Relaxed structures from a DFT study of the aqueous equilibrium [MoO3(OH)]⁻ + C3H6O3 ⇌ [MoO2(C3H4O3)(OH)(H2O)]⁻; ligand, in any protonation state: L-lactate

They can include metastable forms and fragments. Learned potentials proposed many of the starting structures.

A dissolved species (3 C, 7 H, 1 Mo and 7 O atoms, charge -1, singlet), relaxed in B3LYP-D4 in a continuum of water:
18
pbc="F F F"
Mo 0.45 0.931 -1.552
O 0.494 1.033 0.375
C 0.811 -0.04 1.235
C -0.206 -0.162 2.364
C 0.918 -1.319 0.394
O 0.767 -1.122 -0.872
O 1.144 -2.419 0.91
H 1.818 0.134 1.663
H -1.209 -0.374 1.962
H 0.081 -0.975 3.046
H -0.242 0.776 2.937
O -0.417 2.387 -1.849
O -0.1 -0.051 -3.124
O 2.084 1.283 -1.931
O -1.862 0.078 -0.902
H 0.122 -0.996 -3.13
H -2.545 0.423 -1.5
H -2.109 0.413 -0.025

A dissolved species (3 C, 5 H, 1 Mo and 6 O atoms, charge -1, singlet), relaxed in B3LYP-D4 in a continuum of water:
15
pbc="F F F"
Mo 0.959 -1.61 0.628
O -0.62 -0.485 0.353
C -0.727 0.493 -0.659
C -0.934 1.886 -0.071
C 0.541 0.421 -1.512
O 0.72 1.128 -2.504
O 1.397 -0.454 -1.079
H -1.577 0.24 -1.32
H -0.077 2.169 0.561
H -1.848 1.898 0.541
H -1.044 2.627 -0.876
O 1.372 -3.024 -0.247
O -0.045 -2.443 2.032
O 2.325 -0.971 1.443
H -0.443 -1.873 2.712

A dissolved species (3 C, 5 H, 1 Mo and 6 O atoms, charge -1, singlet), relaxed in B3LYP-D4 in a continuum of water:
15
pbc="F F F"
Mo 1.914 -0.493 1.149
O 0.727 0.47 -0.79
C -0.664 0.704 -0.561
C -1.539 -0.427 -1.093
C -0.826 0.85 0.949
O 0.159 0.387 1.677
O -1.833 1.345 1.438
H -0.953 1.663 -1.022
H -1.291 -1.378 -0.598
H -2.6 -0.195 -0.919
H -1.38 -0.534 -2.177
O 1.871 -1.96 0.229
O 3.212 0.51 0.591
O 2.337 -0.959 2.763
H 0.866 0.016 -1.637

A dissolved species (3 C, 7 H, 1 Mo and 7 O atoms, charge -1, singlet), relaxed in B3LYP-D4 in a continuum of water:
18
pbc="F F F"
Mo 0.988 0.813 -1.813
O -0.957 0.395 -0.597
C -0.936 0.49 0.835
C -1.297 -0.829 1.503
C 0.459 0.98 1.23
O 0.706 1.239 2.411
O 1.315 1.099 0.274
H -1.65 1.275 1.136
H -1.32 -0.697 2.594
H -0.566 -1.612 1.254
H -2.297 -1.151 1.175
O 0.163 -0.103 -3.044
O 2.678 0.752 -2.205
O 0.515 2.459 -2.09
O 1.369 -1.431 -0.925
H -1.495 -0.355 -0.9
H 0.531 -1.902 -0.786
H 1.794 -1.421 -0.052

A dissolved species (3 C, 5 H, 1 Mo and 6 O atoms, charge -1, singlet), relaxed in B3LYP-D4 in a continuum of water:
15
pbc="F F F"
Mo -1.489 -0.297 1.261
O 0.184 -0.773 0.36
C 1.072 0.168 -0.203
C 1.214 -0.029 -1.71
C 0.548 1.564 0.138
O -0.574 1.542 0.789
O 1.14 2.596 -0.18
H 2.062 0.066 0.278
H 1.929 0.697 -2.125
H 1.587 -1.043 -1.917
H 0.241 0.102 -2.21
O -1.721 -2.18 1.529
O -2.873 0.14 0.348
O -1.642 0.208 2.891
H -1.679 -2.76 0.75

A dissolved species (3 C, 7 H, 1 Mo and 7 O atoms, charge -1, singlet), relaxed in B3LYP-D4 in a continuum of water:
18
pbc="F F F"
Mo 0.451 0.155 -1.819
O 0.438 0.988 -0.009
C 0.891 0.344 1.151
C -0.182 0.264 2.237
C 1.406 -1.039 0.748
O 1.276 -1.293 -0.519
O 1.902 -1.829 1.555
H 1.765 0.892 1.555
H 0.227 -0.202 3.146
H -0.525 1.278 2.491
H -1.044 -0.328 1.894
O -0.746 1.524 -2.446
O 0.058 -1.204 -2.814
O 1.908 0.765 -2.466
O -1.67 -0.675 -0.767
H -1.698 1.358 -2.359
H -2.109 -0.04 -0.18
H -2.349 -0.959 -1.398

A dissolved species (3 C, 5 H, 1 Mo and 6 O atoms, charge -1, singlet), relaxed in B3LYP-D4 in a continuum of water:
15
pbc="F F F"
Mo 0.1 -2.383 -0.146
O 0.643 -0.572 -0.006
C -0.025 0.621 0.372
C 0.978 1.594 0.972
C -0.793 1.236 -0.813
O -1.336 0.427 -1.717
O -0.951 2.439 -0.918
H -0.806 0.384 1.121
H 0.472 2.502 1.327
H 1.738 1.876 0.226
H 1.475 1.113 1.826
O -1.158 -2.343 -1.364
O -0.548 -2.989 1.344
O 1.437 -3.359 -0.663
H -1.227 -0.545 -1.56

A dissolved species (3 C, 7 H, 1 Mo and 7 O atoms, charge -1, singlet), relaxed in B3LYP-D4 in a continuum of water:
18
pbc="F F F"
Mo -0.652 -0.521 -1.97
O 0.007 0.894 -0.151
C 0.64 0.254 0.97
C 0.173 0.876 2.278
C 0.35 -1.251 0.886
O -0.203 -1.68 -0.191
O 0.668 -1.979 1.834
H 1.733 0.36 0.865
H 0.686 0.405 3.129
H -0.913 0.748 2.401
H 0.409 1.951 2.283
O 1.303 -0.776 -2.057
O -2.327 -0.244 -1.01
O -0.632 0.892 -2.942
O -1.209 -1.792 -2.971
H -2.274 0.357 -0.25
H 0.514 1.677 -0.418
H 1.726 -0.172 -2.686

A dissolved species with 12 outer waters (3 C, 31 H, 1 Mo and 19 O atoms, charge -1, singlet), relaxed in B3LYP-D4 in a continuum of water:
54
pbc="F F F"
Mo 0.463 1.309 -0.055
O 0.635 0.858 1.837
C 0.956 -0.425 2.335
C 0.033 -0.825 3.481
C 0.914 -1.421 1.176
O 0.687 -0.897 0.029
O 1.101 -2.637 1.367
H 2.005 -0.415 2.691
H -1.013 -0.852 3.144
H 0.313 -1.818 3.859
H 0.126 -0.103 4.304
O -0.205 2.875 0.219
O -0.121 0.898 -1.844
O 2.097 1.596 -0.457
O -1.739 0.471 0.424
H -0.958 0.397 -2.001
H -2.206 0.097 -0.351
H -2.356 1.114 0.852
O -0.063 -4.652 -0.111
H 0.371 -3.963 0.447
H -0.834 -4.939 0.401
O -0.093 5.015 2.967
H -0.091 5.441 3.836
H -0.438 4.103 3.136
O 3.709 -1.199 -1.641
H 3.063 -0.803 -2.274
H 4.052 -1.979 -2.1
O -2.48 4.411 0.173
H -2.825 4.422 -0.733
H -1.62 3.934 0.113
O -1.041 2.467 3.378
H -0.434 1.883 2.871
H -1.89 2.413 2.888
O 2.566 1.796 -5.289
H 2.293 1.113 -4.628
H 1.751 2.018 -5.762
O -2.357 -0.694 -1.998
H -2.973 -0.71 -2.745
H -1.821 -1.525 -2.04
O -3.283 2.322 1.705
H -3.188 3.135 1.147
H -4.228 2.217 1.89
O -0.423 -2.571 -1.88
H -0.434 -3.418 -1.376
H 0.058 -1.958 -1.275
O 0.769 -2.45 -4.32
H 0.297 -2.574 -3.458
H 0.068 -2.335 -4.979
O 1.881 -0.094 -3.417
H 1.493 -0.903 -3.831
H 1.154 0.27 -2.855
O 2.374 -3.747 3.557
H 1.999 -3.37 4.366
H 1.886 -3.301 2.827

A dissolved species with 12 outer waters (3 C, 31 H, 1 Mo and 19 O atoms, charge -1, singlet), relaxed in B3LYP-D4 in a continuum of water:
54
pbc="F F F"
Mo 1.085 -0.267 -0.715
O 0.961 -0.339 1.209
C 1.233 -1.498 1.969
C 0.298 -1.626 3.163
C 1.168 -2.695 1.017
O 1.069 -2.359 -0.219
O 1.234 -3.87 1.406
H 2.282 -1.449 2.323
H -0.743 -1.759 2.833
H 0.591 -2.491 3.774
H 0.362 -0.722 3.785
O 0.478 1.363 -0.88
O 0.635 -1.018 -2.41
O 2.785 -0.119 -0.876
O -1.369 -0.754 -0.457
H 0.442 -1.997 -2.522
H -1.785 -0.102 -1.065
H -1.722 -0.499 0.434
O 4.021 2.029 0.53
H 3.394 2.7 0.169
H 3.73 1.204 0.093
O -1.175 2.544 1.106
H -1.883 2.971 0.565
H -0.59 2.122 0.441
O -2.347 -3.166 -1.315
H -2.044 -2.288 -0.975
H -3.18 -2.985 -1.776
O -2.409 0.221 1.877
H -2.008 1.108 1.701
H -3.362 0.351 1.765
O 1.995 3.697 -0.397
H 1.619 3.971 0.468
H 1.443 2.93 -0.657
O -2.04 1.436 -2.098
H -1.141 1.616 -1.75
H -1.866 1.046 -2.986
O 0.82 4.068 2.132
H -0.009 3.605 1.849
H 0.54 4.898 2.545
O -1.038 0.102 -4.292
H -1.574 -0.63 -4.632
H -0.412 -0.318 -3.653
O 2.74 2.191 3.049
H 3.23 2.064 2.207
H 2.054 2.851 2.82
O 1.218 -5.346 -1.001
H 0.713 -6.162 -0.867
H 1.204 -4.89 -0.127
O -0.061 -3.582 -2.798
H -0.943 -3.503 -2.363
H 0.431 -4.199 -2.209
O -3.135 3.488 -0.615
H -2.912 2.789 -1.272
H -4.027 3.268 -0.306

A dissolved species with 12 outer waters (3 C, 29 H, 1 Mo and 18 O atoms, charge -1, singlet), relaxed in B3LYP-D4 in a continuum of water:
51
pbc="F F F"
Mo 0.573 -1.14 1.389
O -1.021 -0.313 0.565
C -1.07 0.171 -0.763
C -1.655 1.578 -0.827
C 0.344 0.114 -1.327
O 0.615 0.518 -2.469
O 1.212 -0.381 -0.517
H -1.685 -0.513 -1.374
H -1.05 2.276 -0.231
H -2.683 1.573 -0.436
H -1.683 1.927 -1.869
O 1.142 -2.688 0.939
O -0.514 -1.574 2.867
O 1.825 -0.216 2.105
H -0.878 -0.803 3.417
O 2.025 -3.079 -2.323
H 2.296 -3.549 -3.124
H 1.04 -3.026 -2.388
O -1.245 -0.665 -4.179
H -0.595 -0.108 -3.698
H -0.869 -0.782 -5.064
O 0.269 2.486 3.563
H 0.651 2.72 2.68
H 0.019 3.334 3.959
O -3.307 0.09 1.986
H -2.5 -0.018 1.421
H -3.874 0.713 1.508
O -1.547 0.498 4.1
H -2.287 0.558 3.457
H -0.932 1.236 3.865
O -2.934 -2.73 2.058
H -2.038 -2.486 2.38
H -3.383 -1.862 2.037
O 3.172 1.614 -0.099
H 2.619 0.807 -0.106
H 3.253 1.829 -1.059
O 3.041 1.813 -2.852
H 2.815 2.677 -3.228
H 2.186 1.325 -2.803
O 5.492 1.094 1.313
H 4.689 1.293 0.775
H 6.206 1.58 0.875
O -0.702 -2.946 -2.6
H -1.342 -2.982 -1.854
H -0.955 -2.164 -3.139
O 1.381 3.277 1.175
H 2.026 2.693 0.704
H 0.71 3.494 0.51
O -2.651 -3.263 -0.637
H -3.483 -2.941 -1.013
H -2.718 -3.06 0.33

A dissolved species with 12 outer waters (3 C, 29 H, 1 Mo and 18 O atoms, charge -1, singlet), relaxed in B3LYP-D4 in a continuum of water:
51
pbc="F F F"
Mo -0.987 -0.281 -0.094
O -2.082 1.216 -0.65
C -1.632 2.306 -1.432
C -1.682 3.611 -0.644
C -0.213 1.973 -1.886
O 0.439 2.702 -2.658
O 0.247 0.888 -1.393
H -2.263 2.385 -2.335
H -1.022 3.556 0.235
H -2.712 3.8 -0.309
H -1.362 4.45 -1.279
O -0.683 -1.619 -1.134
O -2.411 -0.929 0.938
O 0.259 -0.092 1.084
H -2.609 -0.554 1.865
O -2.379 -3.64 1.602
H -2.432 -2.688 1.359
H -2.096 -3.634 2.53
O 0.999 -1.827 3.172
H 0.784 -1.217 2.437
H 1.286 -2.661 2.726
O -0.207 -4.205 -0.024
H -0.203 -3.36 -0.515
H -0.99 -4.107 0.57
O -0.769 4.709 -4.134
H -1.361 5.196 -3.541
H -0.367 4.015 -3.562
O -1.251 -1.882 4.671
H -0.425 -1.939 4.119
H -1.611 -2.781 4.693
O 1.807 -4.083 1.808
H 1.761 -4.905 2.32
H 1.097 -4.169 1.119
O 3.021 2.375 -1.289
H 2.284 2.507 -1.917
H 2.586 2.423 -0.405
O -2.806 -0.101 3.359
H -3.727 -0.213 3.64
H -2.284 -0.767 3.885
O 1.698 -1.593 -2.803
H 0.87 -1.643 -2.29
H 2.35 -1.194 -2.177
O 1.709 2.345 1.158
H 2.298 2.324 1.927
H 1.225 1.493 1.187
O 3.494 -0.337 -1.127
H 3.364 0.639 -1.235
H 4.417 -0.499 -1.37
O 1.636 0.699 -4.45
H 1.614 -0.105 -3.884
H 1.321 1.414 -3.866
